Relaxed structures from a DFT study of Fe on Ir's site at the 1/2⟨110⟩ 60° dislocation in Ir (Fm-3m)

They can include metastable forms and reference structures, such as a clean host or a free molecule. Learned potentials proposed many of the starting structures, and made any amorphous part.

The defect in the dipole's cell (FeIr629, net moment 2 μB), relaxed in PBEsol with the first 420 atoms held:
630
Lattice="41.2196 0 -0.6772 1.2199 26.5685 0.7014 0 0 8.1259" pbc="T T T"
Ir 24.336 1.26 -0.314
Ir 35.643 3.057 -0.193
Ir 30.854 3.17 -0.224
Ir 26.027 3.374 -0.24
Ir 32.51 5.323 -0.163
Ir 27.737 5.492 -0.171
Ir 22.82 5.698 -0.175
Ir 40.429 3.069 -0.131
Ir 37.247 5.254 -0.142
Ir 34.148 7.5 -0.118
Ir 38.822 7.468 -0.115
Ir 29.502 7.641 -0.119
Ir 24.94 7.872 -0.109
Ir 20.484 8.04 -0.073
Ir 26.536 10.019 -0.053
Ir 16.011 7.983 0.024
Ir 21.998 10.23 -0.01
Ir 23.564 12.403 0.025
Ir 17.475 10.246 0.074
Ir 19.005 12.484 0.07
Ir 15.953 14.682 0.139
Ir 20.551 14.695 0.09
Ir 22.118 16.889 0.12
Ir 12.946 10.178 0.213
Ir 14.444 12.432 0.158
Ir 11.351 14.57 0.23
Ir 23.715 19.074 0.159
Ir 11.497 7.925 0.259
Ir 9.859 12.287 0.304
Ir 23.893 25.694 0.313
Ir 8.376 9.992 0.387
Ir 5.27 12.09 0.448
Ir 6.76 14.384 0.36
Ir 2.274 7.549 0.544
Ir 6.922 7.704 0.468
Ir 3.773 9.811 0.503
Ir 2.463 0.949 0.604
Ir 3.997 3.19 0.607
Ir 0.762 5.301 0.563
Ir 5.506 5.436 0.586
Ir 7.292 1.122 0.678
Ir 8.803 3.365 0.669
Ir 10.305 5.602 0.677
Ir 12.145 1.304 0.775
Ir 17.028 1.386 0.948
Ir 13.699 3.519 0.879
Ir 21.9 1.357 1.022
Ir 18.641 3.585 1.041
Ir 26.766 1.15 1.052
Ir 33.252 3.097 1.143
Ir 28.447 3.265 1.122
Ir 23.597 3.489 1.104
Ir 15.245 5.711 1.092
Ir 38.034 3.048 1.187
Ir 34.88 5.274 1.2
Ir 39.614 5.263 1.228
Ir 30.131 5.398 1.186
Ir 25.317 5.599 1.183
Ir 20.22 5.746 1.175
Ir 36.484 7.469 1.239
Ir 41.159 7.496 1.235
Ir 31.819 7.558 1.235
Ir 27.206 7.746 1.238
Ir 18.258 8.008 1.315
Ir 22.705 7.995 1.259
Ir 24.265 10.141 1.319
Ir 19.733 10.259 1.379
Ir 25.842 12.299 1.363
Ir 21.284 12.469 1.398
Ir 22.851 14.649 1.43
Ir 5.482 23.209 1.39
Ir 6.988 25.452 1.382
Ir 13.752 7.978 1.495
Ir 15.216 10.219 1.49
Ir 16.726 12.467 1.462
Ir 13.652 14.636 1.533
Ir 18.251 14.704 1.465
Ir 15.171 16.891 1.512
Ir 19.802 16.921 1.481
Ir 12.038 19.034 1.535
Ir 16.707 19.131 1.51
Ir 21.382 19.122 1.511
Ir 8.789 21.141 1.481
Ir 13.537 21.285 1.504
Ir 18.272 21.353 1.531
Ir 10.291 23.387 1.456
Ir 15.081 23.522 1.514
Ir 11.82 25.629 1.454
Ir 12.154 12.372 1.579
Ir 9.054 14.484 1.645
Ir 10.546 16.768 1.584
Ir 7.398 18.868 1.626
Ir 23.007 21.306 1.554
Ir 24.653 23.467 1.613
Ir 19.867 23.557 1.579
Ir 16.652 25.742 1.564
Ir 21.483 25.749 1.647
Ir 9.222 7.81 1.74
Ir 10.664 10.097 1.656
Ir 7.565 12.187 1.735
Ir 5.95 16.577 1.71
Ir 26.309 25.604 1.682
Ir 6.079 9.893 1.807
Ir 4.466 14.286 1.794
Ir 0.049 0.886 1.904
Ir 1.602 3.119 1.934
Ir 3.131 5.362 1.928
Ir 4.603 7.618 1.871
Ir 1.461 9.747 1.895
Ir 2.972 12.011 1.86
Ir 4.875 1.031 1.997
Ir 6.399 3.274 1.99
Ir 7.892 5.521 1.958
Ir 9.719 1.218 2.072
Ir 11.224 3.461 2.081
Ir 14.583 1.353 2.225
Ir 19.468 1.397 2.347
Ir 16.165 3.555 2.34
Ir 12.782 5.647 2.277
Ir 24.336 1.26 2.395
Ir 21.138 3.581 2.435
Ir 35.643 3.057 2.515
Ir 30.854 3.17 2.485
Ir 26.027 3.374 2.469
Ir 32.51 5.323 2.546
Ir 27.737 5.492 2.538
Ir 17.706 5.741 2.507
Ir 22.82 5.698 2.534
Ir 40.429 3.069 2.577
Ir 37.247 5.254 2.567
Ir 34.148 7.5 2.59
Ir 38.822 7.468 2.594
Ir 29.502 7.641 2.589
Ir 24.94 7.872 2.6
Ir 20.484 8.04 2.636
Ir 16.011 7.983 2.732
Ir 26.536 10.019 2.656
Ir 21.998 10.23 2.698
Ir 23.564 12.403 2.733
Ir 4.559 25.355 2.693
Ir 17.475 10.246 2.783
Ir 19.005 12.484 2.778
Ir 15.953 14.682 2.848
Ir 20.551 14.695 2.799
Ir 17.486 16.921 2.847
Ir 22.118 16.889 2.828
Ir 6.395 21.055 2.807
Ir 11.166 21.22 2.848
Ir 7.888 23.301 2.78
Ir 12.688 23.464 2.837
Ir 9.407 25.544 2.772
Ir 12.946 10.178 2.922
Ir 14.444 12.432 2.867
Ir 11.351 14.57 2.938
Ir 12.857 16.839 2.896
Ir 9.711 18.96 2.923
Ir 14.371 19.093 2.871
Ir 19.045 19.142 2.863
Ir 23.715 19.074 2.867
Ir 15.905 21.333 2.87
Ir 20.639 21.343 2.898
Ir 17.475 23.554 2.904
Ir 14.233 25.7 2.857
Ir 11.497 7.925 2.968
Ir 9.859 12.287 3.013
Ir 8.244 16.68 2.993
Ir 22.258 23.529 2.953
Ir 23.893 25.694 3.022
Ir 19.07 25.762 2.969
Ir 8.376 9.992 3.096
Ir 6.76 14.384 3.069
Ir 5.106 18.754 3.079
Ir 6.922 7.704 3.177
Ir 3.773 9.811 3.212
Ir 5.27 12.09 3.156
Ir 2.463 0.949 3.312
Ir 3.997 3.19 3.316
Ir 0.762 5.301 3.272
Ir 5.506 5.436 3.295
Ir 2.274 7.549 3.253
Ir 7.292 1.122 3.386
Ir 8.803 3.365 3.377
Ir 10.305 5.602 3.386
Ir 12.145 1.304 3.484
Ir 13.699 3.519 3.587
Ir 17.028 1.386 3.657
Ir 21.9 1.357 3.731
Ir 18.641 3.585 3.749
Ir 26.766 1.15 3.761
Ir 28.447 3.265 3.831
Ir 23.597 3.489 3.813
Ir 15.245 5.711 3.801
Ir 38.034 3.048 3.895
Ir 33.252 3.097 3.852
Ir 34.88 5.274 3.908
Ir 39.614 5.263 3.937
Ir 30.131 5.398 3.894
Ir 25.317 5.599 3.892
Ir 20.22 5.746 3.883
Ir 36.484 7.469 3.947
Ir 41.159 7.496 3.944
Ir 31.819 7.558 3.943
Ir 27.206 7.746 3.947
Ir 18.258 8.008 4.023
Ir 22.705 7.995 3.968
Ir 24.265 10.141 4.028
Ir 19.733 10.259 4.088
Ir 25.842 12.299 4.071
Ir 21.284 12.469 4.106
Ir 22.851 14.649 4.139
Ir 5.482 23.209 4.098
Ir 6.988 25.452 4.091
Ir 13.752 7.978 4.203
Ir 15.216 10.219 4.199
Ir 16.726 12.467 4.17
Ir 13.652 14.636 4.241
Ir 18.251 14.704 4.174
Ir 15.171 16.891 4.221
Ir 19.802 16.921 4.19
Ir 12.038 19.034 4.244
Ir 16.707 19.132 4.218
Ir 21.382 19.122 4.219
Ir 8.789 21.141 4.19
Ir 13.537 21.285 4.213
Ir 18.272 21.353 4.239
Ir 10.291 23.387 4.164
Ir 15.081 23.522 4.222
Ir 11.82 25.629 4.163
Ir 12.154 12.372 4.288
Ir 10.546 16.768 4.292
Ir 7.398 18.868 4.335
Ir 23.007 21.306 4.263
Ir 24.653 23.467 4.322
Ir 19.867 23.557 4.287
Ir 16.652 25.742 4.273
Ir 9.222 7.81 4.449
Ir 10.664 10.097 4.365
Ir 7.565 12.187 4.444
Ir 9.054 14.484 4.353
Ir 5.95 16.577 4.419
Ir 26.309 25.604 4.39
Ir 21.483 25.749 4.355
Ir 6.079 9.893 4.516
Ir 4.466 14.286 4.503
Ir 0.049 0.886 4.613
Ir 1.602 3.119 4.642
Ir 3.131 5.362 4.637
Ir 4.603 7.618 4.579
Ir 1.461 9.747 4.604
Ir 2.972 12.011 4.569
Ir 4.875 1.031 4.705
Ir 6.399 3.274 4.699
Ir 7.892 5.521 4.667
Ir 9.719 1.218 4.78
Ir 11.224 3.461 4.79
Ir 14.583 1.353 4.933
Ir 16.165 3.555 5.048
Ir 12.782 5.647 4.985
Ir 24.336 1.26 5.103
Ir 19.468 1.397 5.056
Ir 21.138 3.581 5.144
Ir 35.643 3.057 5.224
Ir 30.854 3.17 5.194
Ir 26.027 3.374 5.178
Ir 27.737 5.492 5.246
Ir 17.706 5.741 5.216
Ir 22.82 5.698 5.243
Ir 40.429 3.069 5.286
Ir 32.51 5.323 5.254
Ir 37.247 5.254 5.275
Ir 34.148 7.5 5.299
Ir 38.822 7.468 5.302
Ir 29.502 7.641 5.298
Ir 24.94 7.872 5.308
Ir 20.484 8.04 5.344
Ir 16.011 7.983 5.441
Ir 26.536 10.019 5.365
Ir 21.998 10.23 5.407
Ir 23.564 12.403 5.442
Ir 4.559 25.355 5.402
Ir 17.475 10.246 5.492
Ir 19.005 12.484 5.487
Ir 20.551 14.695 5.508
Ir 22.118 16.889 5.537
Ir 6.395 21.055 5.516
Ir 7.888 23.301 5.489
Ir 12.688 23.464 5.546
Ir 9.407 25.544 5.481
Ir 12.946 10.178 5.63
Ir 14.444 12.432 5.576
Ir 11.351 14.57 5.647
Ir 15.953 14.682 5.556
Ir 12.857 16.839 5.605
Ir 17.486 16.921 5.556
Ir 9.711 18.96 5.631
Ir 14.371 19.093 5.58
Ir 19.045 19.142 5.572
Ir 23.715 19.074 5.576
Ir 11.166 21.22 5.557
Ir 15.905 21.333 5.579
Ir 20.639 21.343 5.607
Ir 17.475 23.554 5.613
Ir 14.233 25.7 5.565
Ir 11.497 7.925 5.676
Ir 9.859 12.287 5.722
Ir 8.244 16.68 5.702
Ir 22.258 23.529 5.662
Ir 23.893 25.694 5.73
Ir 19.07 25.762 5.678
Ir 8.376 9.992 5.804
Ir 6.76 14.384 5.778
Ir 5.106 18.754 5.788
Ir 6.922 7.704 5.885
Ir 3.773 9.811 5.921
Ir 5.27 12.09 5.865
Ir 2.463 0.949 6.021
Ir 3.997 3.19 6.024
Ir 0.762 5.301 5.981
Ir 5.506 5.436 6.003
Ir 2.274 7.549 5.961
Ir 7.292 1.122 6.095
Ir 8.803 3.365 6.086
Ir 10.305 5.602 6.094
Ir 12.145 1.304 6.192
Ir 13.699 3.519 6.296
Ir 17.028 1.386 6.366
Ir 21.9 1.357 6.439
Ir 26.766 1.15 6.47
Ir 28.447 3.265 6.539
Ir 23.597 3.489 6.521
Ir 18.641 3.585 6.458
Ir 15.245 5.711 6.509
Ir 38.034 3.048 6.604
Ir 33.252 3.097 6.561
Ir 34.88 5.274 6.617
Ir 39.614 5.263 6.645
Ir 30.131 5.398 6.603
Ir 25.317 5.599 6.6
Ir 20.22 5.746 6.592
Ir 36.484 7.469 6.656
Ir 41.159 7.496 6.652
Ir 31.819 7.558 6.652
Ir 27.206 7.746 6.655
Ir 18.258 8.008 6.732
Ir 22.705 7.995 6.677
Ir 24.265 10.141 6.737
Ir 19.733 10.259 6.796
Ir 25.842 12.299 6.78
Ir 21.284 12.469 6.815
Ir 22.851 14.649 6.848
Ir 5.482 23.209 6.807
Ir 6.988 25.452 6.799
Ir 13.752 7.978 6.912
Ir 15.216 10.219 6.908
Ir 16.726 12.467 6.879
Ir 18.251 14.704 6.882
Ir 15.171 16.891 6.929
Ir 19.802 16.921 6.899
Ir 16.707 19.132 6.927
Ir 21.382 19.122 6.928
Ir 8.789 21.141 6.899
Ir 13.537 21.285 6.922
Ir 18.272 21.353 6.948
Ir 10.291 23.387 6.873
Ir 15.081 23.522 6.931
Ir 11.82 25.629 6.871
Ir 12.154 12.372 6.997
Ir 13.652 14.636 6.95
Ir 10.546 16.768 7.001
Ir 7.398 18.868 7.043
Ir 12.038 19.034 6.952
Ir 23.007 21.306 6.971
Ir 24.653 23.467 7.03
Ir 19.867 23.557 6.996
Ir 16.652 25.742 6.982
Ir 10.664 10.097 7.074
Ir 9.054 14.484 7.062
Ir 5.95 16.577 7.128
Ir 26.309 25.604 7.099
Ir 21.483 25.749 7.064
Ir 9.222 7.81 7.158
Ir 6.079 9.893 7.224
Ir 7.565 12.187 7.153
Ir 4.466 14.286 7.211
Ir 0.049 0.886 7.322
Ir 3.131 5.362 7.346
Ir 4.603 7.618 7.288
Ir 1.461 9.747 7.313
Ir 2.972 12.011 7.277
Ir 4.875 1.031 7.414
Ir 1.602 3.119 7.351
Ir 6.399 3.274 7.407
Ir 7.892 5.521 7.376
Ir 9.719 1.218 7.489
Ir 11.224 3.461 7.498
Ir 14.583 1.353 7.642
Ir 12.782 5.647 7.694
Ir 19.468 1.397 7.765
Ir 16.165 3.555 7.757
Ir 21.138 3.581 7.852
Ir 17.706 5.741 7.925
Ir 4.559 25.355 8.11
Ir 6.395 21.055 8.225
Ir 7.888 23.301 8.198
Ir 9.407 25.544 8.19
Ir 12.857 16.839 8.313
Ir 17.486 16.921 8.265
Ir 9.711 18.96 8.34
Ir 14.371 19.093 8.289
Ir 19.045 19.142 8.28
Ir 11.166 21.22 8.266
Ir 15.905 21.333 8.287
Ir 20.639 21.343 8.316
Ir 12.688 23.464 8.254
Ir 17.475 23.554 8.321
Ir 14.233 25.7 8.274
Ir 8.244 16.68 8.411
Ir 22.258 23.529 8.371
Ir 19.07 25.762 8.387
Ir 5.106 18.754 8.497
Ir 34.02 0.871 -0.261
Ir 29.192 1.039 -0.292
Ir 38.845 0.852 -0.191
Ir 35.734 9.694 -0.085
Ir 40.365 9.704 -0.111
Ir 31.113 9.81 -0.073
Ir 37.292 11.902 -0.063
Ir 38.82 14.138 -0.053
Ir 40.332 16.383 -0.075
Ir 41.796 18.629 -0.053
Ir 32.693 11.982 -0.034
Ir 28.119 12.185 -0.007
Ir 34.266 14.158 0.004
Ir 29.711 14.355 0.036
Ir 35.813 16.366 0.038
Ir 25.146 14.571 0.064
Ir 31.297 16.518 0.084
Ir 26.731 16.742 0.108
Ir 37.25 18.611 0.133
Ir 32.92 18.653 0.164
Ir 28.349 18.903 0.159
Ir 35.197 20.808 0.238
Ir 30.18 21.048 0.212
Ir 25.383 21.24 0.206
Ir 40.236 20.882 0.27
Ir 36.813 23.004 0.338
Ir 31.904 23.154 0.287
Ir 27.057 23.379 0.269
Ir 28.733 25.497 0.338
Ir 3.661 16.478 0.445
Ir 38.459 25.209 0.427
Ir 33.599 25.273 0.368
Ir 2.17 14.212 0.515
Ir 41.78 23.073 0.465
Ir 0.67 11.954 0.553
Ir 36.43 0.845 1.12
Ir 31.611 0.939 1.076
Ir 33.42 9.737 1.276
Ir 38.051 9.681 1.259
Ir 28.819 9.907 1.289
Ir 34.991 11.927 1.308
Ir 39.589 11.916 1.265
Ir 30.402 12.078 1.334
Ir 36.543 14.127 1.333
Ir 41.101 14.163 1.254
Ir 38.069 16.367 1.335
Ir 3.973 20.984 1.347
Ir 2.131 25.277 1.272
Ir 31.985 14.234 1.374
Ir 27.432 14.469 1.406
Ir 33.566 16.403 1.412
Ir 39.528 18.626 1.4
Ir 29.021 16.635 1.451
Ir 24.429 16.828 1.468
Fe 35.08 18.556 1.483
Ir 30.64 18.789 1.505
Ir 26.04 19.001 1.513
Ir 32.649 20.931 1.569
Ir 37.772 20.864 1.588
Ir 27.773 21.152 1.565
Ir 29.474 23.273 1.631
Ir 34.352 23.033 1.664
Ir 39.321 23.041 1.741
Ir 36.026 25.215 1.746
Ir 31.163 25.383 1.704
Ir 40.91 25.241 1.846
Ir 1.381 16.412 1.886
Ir 2.835 18.654 1.853
Ir 34.02 0.872 2.448
Ir 29.192 1.039 2.417
Ir 1.479 20.937 2.424
Ir 38.848 0.854 2.518
Ir 35.734 9.694 2.623
Ir 40.366 9.704 2.598
Ir 31.113 9.81 2.636
Ir 37.292 11.902 2.643
Ir 40.331 16.383 2.633
Ir 32.692 11.981 2.677
Ir 28.119 12.184 2.702
Ir 38.819 14.14 2.653
Ir 34.266 14.16 2.709
Ir 29.711 14.355 2.746
Ir 35.808 16.377 2.723
Ir 41.797 18.628 2.651
Ir 3.047 23.115 2.667
Ir 25.146 14.571 2.773
Ir 31.296 16.515 2.788
Ir 26.731 16.742 2.816
Ir 32.912 18.642 2.824
Ir 37.256 18.601 2.779
Ir 28.35 18.903 2.863
Ir 35.246 20.837 2.919
Ir 30.181 21.048 2.919
Ir 25.383 21.24 2.915
Ir 40.24 20.883 2.98
Ir 36.832 23.014 3.046
Ir 31.904 23.154 2.994
Ir 27.057 23.379 2.978
Ir 28.733 25.497 3.047
Ir 38.464 25.213 3.134
Ir 33.598 25.274 3.075
Ir 2.17 14.212 3.225
Ir 3.662 16.478 3.154
Ir 41.78 23.074 3.175
Ir 0.67 11.954 3.262
Ir 36.431 0.845 3.829
Ir 31.611 0.938 3.785
Ir 33.42 9.737 3.984
Ir 38.05 9.685 3.969
Ir 28.818 9.905 3.998
Ir 34.991 11.923 4.016
Ir 39.589 11.918 3.973
Ir 30.4 12.073 4.043
Ir 36.544 14.127 4.038
Ir 41.101 14.164 3.962
Ir 38.071 16.367 4.043
Ir 2.132 25.278 3.981
Ir 31.986 14.239 4.082
Ir 27.432 14.467 4.114
Ir 33.558 16.402 4.121
Ir 39.531 18.621 4.098
Ir 3.971 20.984 4.055
Ir 29.019 16.634 4.159
Ir 24.429 16.828 4.177
Ir 35.082 18.558 4.199
Ir 30.636 18.786 4.207
Ir 26.044 19.001 4.223
Ir 32.634 20.931 4.276
Ir 37.769 20.859 4.296
Ir 27.772 21.151 4.273
Ir 29.472 23.273 4.339
Ir 34.347 23.037 4.37
Ir 39.315 23.041 4.448
Ir 31.162 25.383 4.413
Ir 36.028 25.215 4.454
Ir 1.38 16.413 4.594
Ir 2.832 18.654 4.563
Ir 40.908 25.24 4.555
Ir 29.191 1.039 5.126
Ir 1.472 20.935 5.132
Ir 34.02 0.872 5.157
Ir 38.848 0.854 5.226
Ir 35.735 9.693 5.332
Ir 40.366 9.704 5.306
Ir 31.113 9.809 5.344
Ir 40.332 16.383 5.341
Ir 37.289 11.911 5.352
Ir 32.692 11.982 5.385
Ir 28.118 12.183 5.411
Ir 38.821 14.141 5.362
Ir 34.266 14.155 5.42
Ir 35.824 16.345 5.445
Ir 41.786 18.63 5.366
Ir 3.044 23.113 5.376
Ir 29.711 14.353 5.454
Ir 25.147 14.572 5.481
Ir 31.291 16.512 5.5
Ir 26.732 16.742 5.525
Ir 37.302 18.582 5.51
Ir 32.865 18.648 5.558
Ir 28.36 18.904 5.574
Ir 35.233 20.861 5.643
Ir 30.183 21.047 5.628
Ir 25.384 21.24 5.624
Ir 40.232 20.883 5.689
Ir 31.902 23.154 5.703
Ir 27.058 23.379 5.686
Ir 36.834 23.014 5.758
Ir 38.463 25.214 5.845
Ir 33.6 25.268 5.784
Ir 28.733 25.497 5.755
Ir 2.17 14.213 5.933
Ir 3.661 16.478 5.862
Ir 41.779 23.072 5.884
Ir 0.669 11.954 5.97
Ir 36.43 0.845 6.537
Ir 31.611 0.939 6.493
Ir 33.42 9.737 6.693
Ir 38.05 9.685 6.676
Ir 28.818 9.905 6.706
Ir 34.991 11.922 6.725
Ir 39.589 11.918 6.682
Ir 36.545 14.121 6.75
Ir 41.101 14.164 6.672
Ir 2.131 25.277 6.69
Ir 30.4 12.072 6.751
Ir 31.986 14.239 6.794
Ir 27.432 14.468 6.823
Ir 33.558 16.4 6.833
Ir 38.076 16.362 6.756
Ir 39.53 18.626 6.827
Ir 3.973 20.984 6.764
Ir 29.019 16.635 6.87
Ir 24.429 16.828 6.885
Ir 35.086 18.547 6.873
Ir 30.638 18.789 6.933
Ir 26.044 19.001 6.93
Ir 32.634 20.932 6.981
Ir 37.768 20.854 7.002
Ir 27.774 21.151 6.981
Ir 29.474 23.273 7.048
Ir 34.352 23.035 7.082
Ir 31.163 25.383 7.121
Ir 39.312 23.039 7.157
Ir 36.027 25.214 7.163
Ir 1.379 16.413 7.302
Ir 2.832 18.654 7.268
Ir 40.907 25.24 7.263
Ir 1.48 20.936 7.841
Ir 3.047 23.114 8.085
